Relaxed crystal structures

Pt2Se (P4/nmm), relaxed in r2SCAN+rVV10:
{"group": "P4/nmm", "origin": 2, "cell": {"a": 2.743, "c": 14.115}, "sites": [["Pt", "2c", 0.25, 0.25, 0.0712], ["Pt", "2c", 0.25, 0.25, 0.7838], ["Se", "2c", 0.25, 0.25, 0.6163]]}

Pt2Se (Cmcm), relaxed in r2SCAN+rVV10:
{"group": "Cmcm", "cell": {"a": 3.907, "b": 14.937, "c": 3.857}, "sites": [["Pt", "4c", 0, 0.0657, 0.25], ["Pt", "4c", 0, 0.4228, 0.25], ["Se", "4c", 0, 0.8246, 0.25]]}

Pt2Se (R-3m), relaxed in r2SCAN+rVV10:
{"group": "R-3m", "cell": {"a": 5.574, "c": 12.758}, "sites": [["Pt", "3a", 0, 0, 0], ["Pt", "9e", 0.5, 0, 0], ["Se", "6c", 0, 0, 0.1922]]}

Pt2Se (P42/nnm), no spin, relaxed in r2SCAN+rVV10:
{"group": "P4_2/nnm", "origin": 2, "cell": {"a": 3.829, "c": 7.945}, "sites": [["Pt", "4f", 0, 0, 0], ["Se", "2a", 0.25, 0.75, 0.25]]}

Pt2Se (P21/m), relaxed in r2SCAN+rVV10:
{"group": "P2_1/m", "cell": {"a": 7.301, "b": 3.437, "c": 9.337, "beta": 77.46}, "sites": [["Pt", "2e", 0.8379, 0.25, 0.2311], ["Pt", "2e", 0.2649, 0.75, 0.2086], ["Pt", "2e", 0.5706, 0.25, 0.0829], ["Pt", "2e", 0.8557, 0.75, -0.012], ["Se", "2e", 0.9465, 0.75, 0.3682], ["Se", "2e", 0.4203, 0.25, 0.3359]]}

Pt2Se (P21/m), relaxed in r2SCAN+rVV10:
{"group": "P2_1/m", "cell": {"a": 6.336, "b": 3.789, "c": 54.772, "beta": 89.99}, "sites": [["Pt", "2e", 0.8508, 0.75, 0.0054], ["Pt", "2e", 0.5525, 0.25, 0.0171], ["Pt", "2e", 0.2521, 0.75, 0.029], ["Pt", "2e", 0.9532, 0.25, 0.0402], ["Pt", "2e", 0.6543, 0.75, 0.0514], ["Pt", "2e", 0.3533, 0.25, 0.0631], ["Pt", "2e", 0.055, 0.75, 0.075], ["Pt", "2e", 0.7522, 0.25, 0.0855], ["Pt", "2e", 0.4514, 0.75, 0.0975], ["Pt", "2e", 0.15, 0.25, 0.1097], ["Pt", "2e", 0.8488, 0.75, 0.1203], ["Pt", "2e", 0.5503, 0.25, 0.1317], ["Pt", "2e", 0.2427, 0.75, 0.1438], ["Pt", "2e", 0.9469, 0.25, 0.1555], ["Pt", "2e", 0.6331, 0.75, 0.166], ["Pt", "2e", 0.3399, 0.25, 0.1783], ["Pt", "2e", 0.0608, 0.75, 0.1924], ["Pt", "2e", 0.7478, 0.25, 0.197], ["Pt", "2e", 0.2933, 0.25, 0.2595], ["Pt", "2e", 0.7971, 0.75, 0.2612], ["Pt", "2e", 0.2793, 0.25, 0.356], ["Pt", "2e", 0.7793, 0.75, 0.356], ["Pt", "2e", 0.2599, 0.25, 0.452], ["Pt", "2e", 0.7599, 0.75, 0.452], ["Se", "2e", 0.639, 0.25, 0.2377], ["Se", "2e", 0.1272, 0.75, 0.2353], ["Se", "2e", 0.9641, 0.25, 0.2845], ["Se", "2e", 0.4534, 0.75, 0.2841], ["Se", "2e", 0.6161, 0.25, 0.3321], ["Se", "2e", 0.1165, 0.75, 0.3322], ["Se", "2e", 0.942, 0.25, 0.3797], ["Se", "2e", 0.4424, 0.75, 0.3798], ["Se", "2e", 0.597, 0.25, 0.4282], ["Se", "2e", 0.0969, 0.75, 0.4282], ["Se", "2e", 0.9228, 0.25, 0.4757], ["Se", "2e", 0.4227, 0.75, 0.4757]]}

Pt2Se (P-4m2), relaxed in r2SCAN+rVV10:
{"group": "P-4m2", "cell": {"a": 3.763, "c": 104.33}, "sites": [["Pt", "2g", 0, 0.5, 0], ["Pt", "2e", 0, 0, 0.0199], ["Pt", "2f", 0.5, 0.5, 0.0199], ["Pt", "2g", 0, 0.5, 0.0398], ["Pt", "2g", 0, 0.5, 0.9601], ["Pt", "2e", 0, 0, 0.0597], ["Pt", "2f", 0.5, 0.5, 0.0597], ["Pt", "2g", 0, 0.5, 0.0799], ["Pt", "2g", 0, 0.5, 0.9207], ["Pt", "2e", 0, 0, 0.0997], ["Pt", "2f", 0.5, 0.5, 0.0992], ["Pt", "2g", 0, 0.5, 0.1177], ["Pt", "2g", 0, 0.5, 0.8765], ["Pt", "2g", 0, 0.5, 0.1539], ["Pt", "2g", 0, 0.5, 0.8159], ["Pt", "2g", 0, 0.5, 0.2142], ["Pt", "2g", 0, 0.5, 0.7557], ["Pt", "2g", 0, 0.5, 0.2744], ["Pt", "2g", 0, 0.5, 0.6955], ["Pt", "2g", 0, 0.5, 0.3345], ["Pt", "2g", 0, 0.5, 0.6354], ["Pt", "2g", 0, 0.5, 0.3947], ["Pt", "2g", 0, 0.5, 0.5752], ["Pt", "2g", 0, 0.5, 0.4549], ["Pt", "2g", 0, 0.5, 0.515], ["Se", "2e", 0, 0, 0.1387], ["Se", "2e", 0, 0, 0.169], ["Se", "2e", 0, 0, 0.1992], ["Se", "2e", 0, 0, 0.2293], ["Se", "2e", 0, 0, 0.2593], ["Se", "2e", 0, 0, 0.2894], ["Se", "2e", 0, 0, 0.3195], ["Se", "2e", 0, 0, 0.3496], ["Se", "2e", 0, 0, 0.3797], ["Se", "2e", 0, 0, 0.4098], ["Se", "2e", 0, 0, 0.4398], ["Se", "2e", 0, 0, 0.4699], ["Se", "1d", 0, 0, 0.5]]}

Pt2Se (Pm-3n), relaxed in r2SCAN+rVV10:
{"group": "Pm-3n", "cell": {"a": 7.105}, "sites": [["Pt", "12f", 0.267, 0, 0], ["Se", "6c", 0.25, 0, 0.5]]}

Pt2Se (P21/m), relaxed in r2SCAN+rVV10:
{"group": "P2_1/m", "cell": {"a": 6.435, "b": 3.745, "c": 54.215, "beta": 91.37}, "sites": [["Pt", "2e", 0.8535, 0.75, 0.0059], ["Pt", "2e", 0.5596, 0.25, 0.0174], ["Pt", "2e", 0.2671, 0.75, 0.0288], ["Pt", "2e", 0.9728, 0.25, 0.0404], ["Pt", "2e", 0.6769, 0.75, 0.052], ["Pt", "2e", 0.3835, 0.25, 0.0639], ["Pt", "2e", 0.0877, 0.75, 0.0748], ["Pt", "2e", 0.7918, 0.25, 0.0865], ["Pt", "2e", 0.4888, 0.75, 0.0985], ["Pt", "2e", 0.1999, 0.25, 0.1109], ["Pt", "2e", 0.909, 0.75, 0.1207], ["Pt", "2e", 0.5913, 0.25, 0.1318], ["Pt", "2e", 0.3128, 0.75, 0.1505], ["Pt", "2e", 0.02, 0.25, 0.157], ["Pt", "2e", 0.7241, 0.75, 0.1634], ["Pt", "2e", 0.4737, 0.25, 0.187], ["Pt", "2e", 0.0615, 0.75, 0.1934], ["Pt", "2e", 0.5475, 0.25, 0.2866], ["Pt", "2e", 1.0467, 0.75, 0.286], ["Pt", "2e", 0.5629, 0.25, 0.3783], ["Pt", "2e", 0.0633, 0.75, 0.3784], ["Pt", "2e", 0.2347, 0.25, 0.4079], ["Pt", "2e", 0.7346, 0.75, 0.4079], ["Pt", "2e", 0.25, 0.25, 0.5], ["Se", "2e", 0.1996, 0.25, 0.2173], ["Se", "2e", 0.6787, 0.75, 0.2071], ["Se", "2e", 0.8735, 0.25, 0.2621], ["Se", "2e", 0.38, 0.75, 0.2625], ["Se", "2e", 0.2163, 0.25, 0.3101], ["Se", "2e", 0.7195, 0.75, 0.3103], ["Se", "2e", 0.8935, 0.25, 0.3574], ["Se", "2e", 0.3934, 0.75, 0.3573], ["Se", "2e", 0.9042, 0.25, 0.4289], ["Se", "2e", 0.4044, 0.75, 0.429], ["Se", "2e", 0.5794, 0.25, 0.4761], ["Se", "2e", 0.0793, 0.75, 0.4761]]}

Pt2Se (P212121), no spin, relaxed in r2SCAN+rVV10:
{"group": "P2_12_12_1", "cell": {"a": 4.742, "b": 6.382, "c": 7.35}, "sites": [["Pt", "4a", 0.9248, 0.3267, 0.442], ["Pt", "4a", 0.7539, 0.947, 0.3435], ["Se", "4a", 0.4365, 0.0817, 0.1096]]}

Pt2Se (Pm), relaxed in r2SCAN+rVV10:
{"group": "Pm", "cell": {"a": 6.386, "b": 3.766, "c": 58.877, "beta": 89.96}, "sites": [["Pt", "1b", 0.852, 0.5, 0.0054], ["Pt", "1a", 0.5524, 0, 0.0158], ["Pt", "1b", 0.255, 0.5, 0.0265], ["Pt", "1a", 0.9553, 0, 0.0372], ["Pt", "1b", 0.6533, 0.5, 0.0478], ["Pt", "1a", 0.3552, 0, 0.0589], ["Pt", "1b", 0.0537, 0.5, 0.0689], ["Pt", "1a", 0.7527, 0, 0.0797], ["Pt", "1b", 0.4457, 0.5, 0.0908], ["Pt", "1a", 0.1507, 0, 0.1021], ["Pt", "1b", 0.8577, 0.5, 0.1113], ["Pt", "1a", 0.5371, 0, 0.1216], ["Pt", "1b", 0.252, 0.5, 0.1383], ["Pt", "1a", 0.9591, 0, 0.1449], ["Pt", "1b", 0.661, 0.5, 0.1506], ["Pt", "1a", 0.4041, 0, 0.1724], ["Pt", "1b", -0.007, 0.5, 0.1784], ["Pt", "1a", 0.1487, 0, 0.9944], ["Pt", "1b", 0.4484, 0.5, 0.9838], ["Pt", "1a", 0.7455, 0, 0.9732], ["Pt", "1b", 0.0436, 0.5, 0.9626], ["Pt", "1a", 0.3429, 0, 0.9519], ["Pt", "1b", 0.6393, 0.5, 0.9408], ["Pt", "1a", 0.9422, 0, 0.9309], ["Pt", "1b", 0.2422, 0.5, 0.9197], ["Pt", "1a", 0.5431, 0, 0.9087], ["Pt", "1b", 0.845, 0.5, 0.8987], ["Pt", "1a", 0.1448, 0, 0.8878], ["Pt", "1b", 0.4533, 0.5, 0.8768], ["Pt", "1a", 0.7499, 0, 0.8659], ["Pt", "1b", 0.0656, 0.5, 0.856], ["Pt", "1a", 0.36, 0, 0.8444], ["Pt", "1b", 0.6411, 0.5, 0.8317], ["Pt", "1a", 0.9512, 0, 0.8272], ["Pt", "1a", 0.4544, 0, 0.2642], ["Pt", "1b", 0.9537, 0.5, 0.2637], ["Pt", "1a", 0.4455, 0, 0.3488], ["Pt", "1b", 0.9459, 0.5, 0.3488], ["Pt", "1a", 0.1095, 0, 0.3761], ["Pt", "1b", 0.6094, 0.5, 0.3761], ["Pt", "1a", 0.1006, 0, 0.461], ["Pt", "1b", 0.6006, 0.5, 0.461], ["Pt", "1a", 0.0912, 0, 0.546], ["Pt", "1b", 0.5911, 0.5, 0.546], ["Pt", "1a", 0.755, 0, 0.5733], ["Pt", "1b", 0.255, 0.5, 0.5733], ["Pt", "1a", 0.746, 0, 0.6583], ["Pt", "1b", 0.2457, 0.5, 0.6583], ["Pt", "1a", 0.7336, 0, 0.7435], ["Pt", "1b", 0.24, 0.5, 0.7442], ["Pt", "1a", 0.4044, 0, 0.7716], ["Pt", "1b", 0.8977, 0.5, 0.7701], ["Se", "1a", 0.1241, 0, 0.2004], ["Se", "1b", 0.6052, 0.5, 0.1908], ["Se", "1a", 0.7868, 0, 0.2417], ["Se", "1b", 0.2935, 0.5, 0.2421], ["Se", "1a", 0.1169, 0, 0.2859], ["Se", "1b", 0.6201, 0.5, 0.2862], ["Se", "1a", 0.7825, 0, 0.3295], ["Se", "1b", 0.2824, 0.5, 0.3294], ["Se", "1a", 0.7726, 0, 0.3955], ["Se", "1b", 0.2728, 0.5, 0.3955], ["Se", "1a", 0.4365, 0, 0.4389], ["Se", "1b", 0.9364, 0.5, 0.4389], ["Se", "1a", 0.7648, 0, 0.4831], ["Se", "1b", 0.2648, 0.5, 0.4831], ["Se", "1a", 0.428, 0, 0.5266], ["Se", "1b", 0.928, 0.5, 0.5266], ["Se", "1a", 0.4182, 0, 0.5927], ["Se", "1b", 0.9181, 0.5, 0.5926], ["Se", "1a", 0.0815, 0, 0.6362], ["Se", "1b", 0.5818, 0.5, 0.6362], ["Se", "1a", 0.4097, 0, 0.6803], ["Se", "1b", 0.9104, 0.5, 0.6804], ["Se", "1a", 0.0745, 0, 0.7248], ["Se", "1b", 0.5727, 0.5, 0.7241], ["Se", "1a", 0.0601, 0, 0.7894], ["Se", "1b", 0.5674, 0.5, 0.792]]}

Pt2Se (P-1), relaxed in r2SCAN+rVV10:
{"group": "P-1", "cell": {"a": 4.592, "b": 6.586, "c": 14.251, "alpha": 98.72, "beta": 96.03, "gamma": 90.7}, "sites": [["Pt", "1a", 0, 0, 0], ["Pt", "1f", 0.5, 0, 0.5], ["Pt", "2i", 0.0357, 0.0358, 0.6098], ["Pt", "2i", 0.0808, 0.5805, 0.746], ["Pt", "2i", 0.1568, 0.3314, 0.5001], ["Pt", "2i", 0.3001, 0.6311, 0.3904], ["Pt", "2i", 0.3326, 0.3302, 0.998], ["Pt", "2i", 0.3718, 0.7037, 0.6102], ["Pt", "2i", 0.3825, 0.8815, 0.1354], ["Se", "2i", 0.0754, 0.5714, 0.1135], ["Se", "2i", 0.225, 0.1294, 0.2792], ["Se", "2i", 0.3281, 0.8264, 0.892], ["Se", "2i", 0.3699, 0.2743, 0.7197]]}

Pt3Se4 (R-3m), no spin, relaxed in r2SCAN+rVV10:
{"group": "R-3m", "cell": {"a": 3.741, "c": 34.63}, "sites": [["Pt", "3a", 0, 0, 0], ["Pt", "6c", 0, 0, 0.1436], ["Se", "6c", 0, 0, 0.704], ["Se", "6c", 0, 0, 0.4443]]}

Pt2Se (P-1), no spin, relaxed in r2SCAN+rVV10:
{"group": "P-1", "cell": {"a": 4.613, "b": 6.599, "c": 41.849, "alpha": 89.91, "beta": 89.96, "gamma": 90.6}, "sites": [["Pt", "1a", 0, 0, 0], ["Pt", "1g", 0, 0.5, 0.5], ["Pt", "2i", 0.3348, 0.1672, 0.5003], ["Pt", "2i", 0.3328, 0.3308, 0.9994], ["Pt", "2i", 0.3369, 0.8349, 0.0452], ["Pt", "2i", 0.8379, 0.3322, 0.0856], ["Pt", "2i", 0.4993, 0.1675, 0.1309], ["Pt", "2i", 0.8313, 0.8367, 0.1315], ["Pt", "2i", 0.1672, 0.4982, 0.1304], ["Pt", "2i", 0.1607, 0.0026, 0.1762], ["Pt", "2i", 0.6619, 0.5009, 0.2167], ["Pt", "2i", 0.0003, 0.3362, 0.2616], ["Pt", "2i", 0.3313, 0.6681, 0.2612], ["Pt", "2i", 0.6659, 0.0063, 0.2624], ["Pt", "2i", 0.3369, 0.1727, 0.307], ["Pt", "2i", 0.8346, 0.6691, 0.3463], ["Pt", "2i", 0.4983, 0.5011, 0.3916], ["Pt", "2i", 0.8344, 0.168, 0.3919], ["Pt", "2i", 0.17, 0.8331, 0.392], ["Pt", "2i", 0.3339, 0.1677, 0.4292], ["Pt", "2i", -0.0062, 0.4997, 0.4282], ["Pt", "2i", 0.6717, 0.8354, 0.4284], ["Pt", "2i", 0.4968, 0.5005, 0.464], ["Pt", "2i", 0.8346, 0.1677, 0.4644], ["Pt", "2i", 0.1676, 0.8333, 0.4641], ["Se", "2i", 0.038, 0.5328, 0.0377], ["Se", "2i", 0.6353, 0.1359, 0.0361], ["Se", "2i", 0.5394, 0.6329, 0.0929], ["Se", "2i", 0.1348, 0.0325, 0.0944], ["Se", "2i", 0.4591, 0.7018, 0.1689], ["Se", "2i", 0.8642, 0.3026, 0.1675], ["Se", "2i", 0.961, 0.803, 0.2241], ["Se", "2i", 0.364, 0.1995, 0.2256], ["Se", "2i", 0.0367, 0.8706, 0.2997], ["Se", "2i", 0.6355, 0.473, 0.2977], ["Se", "2i", 0.5375, 0.9664, 0.3554], ["Se", "2i", 0.1308, 0.3704, 0.3549]]}
